Relaxed structures from a DFT study of a free-standing (101) film of 3 cation layers cut from polar orthorhombic (Pca21) Hf0.5Zr0.5O2; polar axis c, Hf and Zr in alternate planes, bare, faces named by its polarization as cut

They can include metastable forms, forms that only their symmetry keeps from distorting, and reference structures, such as a clean host or a free molecule. Many lattices were held, and may come from another functional. Learned potentials proposed many of the starting structures, and made any amorphous part.

A film (3 Hf, 12 O and 3 Zr atoms), relaxed in r2SCAN+rVV10:
18
Lattice="5.0387 0 0 0 7.3042 0 0 0 19.3" pbc="T T F"
O 1.912 5.842 7.005
O 4.54 3.075 7.425
O 2.012 1.982 7.848
Zr 0.985 4.269 7.914
Hf 1.321 0.067 8.088
O 4.898 5.96 8.426
Zr 3.599 2.387 9.061
O 2.462 4.254 9.404
O 0.041 0.987 9.637
O 2.497 7.155 9.671
O 4.988 3.859 9.915
Hf 3.878 5.665 10.243
O 2.596 2.19 10.912
Zr 1.151 0.736 11.29
Hf 1.454 3.859 11.344
O 0.415 6.099 11.431
O 2.892 5.08 11.882
O 0.53 2.291 12.295
